Relaxed structures from a DFT study of the Si adatom on Si/Zr-terminated CrB-type ZrSi(001)

They can include metastable forms and reference structures, such as a clean host or a free molecule. Learned potentials proposed many of the starting structures, and made any amorphous part.

The clean face (6 Si and 6 Zr atoms), relaxed in r2SCAN with the first 6 atoms held:
12
Lattice="3.769 0 0 1.8845 4.9724 0 0 0 24" pbc="T T F"
Si 1.884 0.775 6.5
Zr 1.885 3.529 6.5
Zr 3.769 1.443 8.38
Si 3.769 4.197 8.38
Si 1.884 0.775 10.26
Zr 1.885 3.529 10.26
Si 3.769 4.188 12.15
Zr 3.769 1.425 12.151
Si 1.885 0.765 14.022
Zr 1.885 3.53 14.064
Zr 3.769 1.417 15.775
Si 3.769 4.324 15.98

A slab (30 Si and 30 Zr atoms), relaxed in r2SCAN with the first 30 atoms held:
60
Lattice="9.4224 4.9724 0 0 9.9448 0 0 0 24" pbc="T T F"
Zr 1.884 3.529 6.5
Zr 5.653 3.529 6.5
Si 0 5.748 6.5
Si 3.769 5.748 6.5
Si 7.538 5.748 6.5
Zr 0 8.502 6.5
Zr 3.769 8.502 6.5
Zr 7.538 8.502 6.5
Si 1.884 10.72 6.5
Si 5.653 10.72 6.5
Zr 0 1.443 8.38
Si 0 4.197 8.38
Si 3.769 4.197 8.38
Si 7.538 4.197 8.38
Zr 1.885 6.416 8.38
Zr 5.653 6.416 8.38
Si 1.885 9.17 8.38
Si 5.653 9.17 8.38
Zr 3.769 11.388 8.38
Zr 7.538 11.388 8.38
Zr 1.884 3.529 10.26
Zr 5.653 3.529 10.26
Si 0 5.748 10.26
Si 3.769 5.748 10.26
Si 7.538 5.748 10.26
Zr 0 8.502 10.26
Zr 3.769 8.502 10.26
Zr 7.538 8.502 10.26
Si 1.884 10.72 10.26
Si 5.653 10.72 10.26
Si 0 4.187 12.15
Si 3.769 4.187 12.15
Si 7.538 4.187 12.15
Si 1.884 9.16 12.15
Si 5.653 9.16 12.15
Zr 0 1.425 12.151
Zr 1.885 6.397 12.151
Zr 5.653 6.397 12.151
Zr 3.769 11.37 12.151
Zr 7.538 11.37 12.151
Si 0 5.737 14.021
Si 3.769 5.737 14.021
Si 7.538 5.737 14.021
Si 1.884 10.71 14.021
Si 5.653 10.71 14.021
Zr 1.884 3.529 14.065
Zr 5.653 3.529 14.065
Zr 0 8.502 14.065
Zr 3.769 8.502 14.065
Zr 7.538 8.502 14.065
Zr 0 1.416 15.775
Zr 1.884 6.389 15.775
Zr 5.653 6.389 15.775
Zr 3.769 11.361 15.775
Zr 7.538 11.361 15.775
Si 0 4.323 15.98
Si 3.769 4.323 15.98
Si 7.538 4.323 15.98
Si 1.884 9.296 15.98
Si 5.653 9.296 15.98

A slab (31 Si and 30 Zr atoms), relaxed in r2SCAN with the first 30 atoms held:
61
Lattice="9.4224 4.9724 0 0 9.9448 0 0 0 24" pbc="T T F"
Zr 1.884 3.529 6.5
Zr 5.653 3.529 6.5
Si 0 5.748 6.5
Si 3.769 5.748 6.5
Si 7.538 5.748 6.5
Zr 0 8.502 6.5
Zr 3.769 8.502 6.5
Zr 7.538 8.502 6.5
Si 1.884 10.72 6.5
Si 5.653 10.72 6.5
Zr 0 1.443 8.38
Si 0 4.197 8.38
Si 3.769 4.197 8.38
Si 7.538 4.197 8.38
Zr 1.885 6.416 8.38
Zr 5.653 6.416 8.38
Si 1.885 9.17 8.38
Si 5.653 9.17 8.38
Zr 3.769 11.388 8.38
Zr 7.538 11.388 8.38
Zr 1.884 3.529 10.26
Zr 5.653 3.529 10.26
Si 0 5.748 10.26
Si 3.769 5.748 10.26
Si 7.538 5.748 10.26
Zr 0 8.502 10.26
Zr 3.769 8.502 10.26
Zr 7.538 8.502 10.26
Si 1.884 10.72 10.26
Si 5.653 10.72 10.26
Zr 0.003 1.422 12.146
Si 3.777 4.191 12.147
Zr 1.885 6.405 12.138
Si 1.884 9.146 12.137
Si 9.414 9.163 12.147
Zr 3.766 11.367 12.146
Si 7.539 4.194 12.156
Zr 5.658 6.4 12.161
Si 5.652 9.167 12.156
Zr 7.533 11.372 12.161
Zr 1.884 3.522 14.006
Si 0.011 5.737 14.013
Si 3.758 5.737 14.013
Si 1.884 10.656 13.997
Zr 5.65 3.534 14.083
Si 7.575 5.746 14.052
Zr 0.003 8.481 14.054
Zr 3.766 8.481 14.054
Zr 7.541 8.506 14.083
Si 5.616 10.718 14.052
Zr 0.102 1.437 15.847
Zr 1.884 6.3 15.825
Zr 5.652 6.398 15.779
Zr 3.667 11.382 15.847
Zr 7.54 11.37 15.779
Si 3.845 4.312 16.025
Si 7.557 4.326 15.99
Si 1.884 9.226 15.954
Si 5.635 9.298 15.99
Si 9.346 9.285 16.025
Si 1.884 3.365 16.898

A slab (31 Si and 30 Zr atoms), relaxed in r2SCAN with the first 30 atoms held:
61
Lattice="9.4224 4.9724 0 0 9.9448 0 0 0 24" pbc="T T F"
Zr 1.884 3.529 6.5
Zr 5.653 3.529 6.5
Si 0 5.748 6.5
Si 3.769 5.748 6.5
Si 7.538 5.748 6.5
Zr 0 8.502 6.5
Zr 3.769 8.502 6.5
Zr 7.538 8.502 6.5
Si 1.884 10.72 6.5
Si 5.653 10.72 6.5
Zr 0 1.443 8.38
Si 0 4.197 8.38
Si 3.769 4.197 8.38
Si 7.538 4.197 8.38
Zr 1.885 6.416 8.38
Zr 5.653 6.416 8.38
Si 1.885 9.17 8.38
Si 5.653 9.17 8.38
Zr 3.769 11.388 8.38
Zr 7.538 11.388 8.38
Zr 1.884 3.529 10.26
Zr 5.653 3.529 10.26
Si 0 5.748 10.26
Si 3.769 5.748 10.26
Si 7.538 5.748 10.26
Zr 0 8.502 10.26
Zr 3.769 8.502 10.26
Zr 7.538 8.502 10.26
Si 1.884 10.72 10.26
Si 5.653 10.72 10.26
Si 0.002 4.181 12.149
Si 3.766 4.181 12.149
Si 7.51 4.198 12.138
Si 5.682 9.17 12.138
Zr 1.885 6.404 12.15
Zr 5.645 6.401 12.153
Zr 9.418 6.399 12.166
Si 1.884 9.182 12.161
Zr 3.773 11.372 12.166
Zr 7.546 11.373 12.153
Si 0.032 5.702 14.03
Si 3.736 5.702 14.03
Si 7.484 5.72 14.047
Zr 3.812 8.496 13.96
Si 5.707 10.692 14.047
Zr 9.38 13.468 13.96
Zr 1.884 3.504 14.054
Zr 5.643 3.504 14.073
Zr 7.548 8.477 14.073
Si 1.885 10.656 14.124
Zr 9.353 6.294 15.822
Zr 3.838 11.266 15.822
Zr 1.884 6.445 15.913
Zr 5.541 6.434 15.865
Zr 7.65 11.407 15.865
Si 0.028 4.288 15.969
Si 3.741 4.288 15.97
Si 7.451 4.266 16.041
Si 5.74 9.239 16.041
Si 0.21 8.586 16.702
Si 3.56 8.586 16.703

A slab (31 Si and 30 Zr atoms), relaxed in r2SCAN with the first 30 atoms held:
61
Lattice="9.4224 4.9724 0 0 9.9448 0 0 0 24" pbc="T T F"
Zr 1.884 3.529 6.5
Zr 5.653 3.529 6.5
Si 0 5.748 6.5
Si 3.769 5.748 6.5
Si 7.538 5.748 6.5
Zr 0 8.502 6.5
Zr 3.769 8.502 6.5
Zr 7.538 8.502 6.5
Si 1.884 10.72 6.5
Si 5.653 10.72 6.5
Zr 0 1.443 8.38
Si 0 4.197 8.38
Si 3.769 4.197 8.38
Si 7.538 4.197 8.38
Zr 1.885 6.416 8.38
Zr 5.653 6.416 8.38
Si 1.885 9.17 8.38
Si 5.653 9.17 8.38
Zr 3.769 11.388 8.38
Zr 7.538 11.388 8.38
Zr 1.884 3.529 10.26
Zr 5.653 3.529 10.26
Si 0 5.748 10.26
Si 3.769 5.748 10.26
Si 7.538 5.748 10.26
Zr 0 8.502 10.26
Zr 3.769 8.502 10.26
Zr 7.538 8.502 10.26
Si 1.884 10.72 10.26
Si 5.653 10.72 10.26
Zr 0.005 1.423 12.15
Si 0 4.182 12.148
Si 3.769 4.182 12.148
Si 7.536 4.194 12.147
Si 5.655 9.166 12.147
Zr 3.764 11.368 12.15
Zr 1.884 6.398 12.153
Zr 5.653 6.396 12.15
Si 1.884 9.169 12.16
Zr 7.538 11.368 12.15
Si 3.775 5.736 14.016
Si 7.556 5.734 14.039
Zr 3.778 8.494 14.048
Si 1.885 10.7 14.045
Si 5.635 10.707 14.039
Si 9.417 10.708 14.016
Zr 9.413 13.466 14.049
Zr 1.884 3.53 14.06
Zr 5.657 3.538 14.059
Zr 7.534 8.51 14.059
Zr 1.884 6.352 15.786
Zr 5.653 6.383 15.788
Zr 7.538 11.356 15.787
Zr 0.013 1.401 15.878
Zr 3.756 11.346 15.878
Si 3.774 4.332 15.964
Si 7.54 4.301 15.977
Si 1.885 9.162 15.997
Si 5.651 9.273 15.977
Si 9.417 9.304 15.964
Si 1.885 10.783 17.662
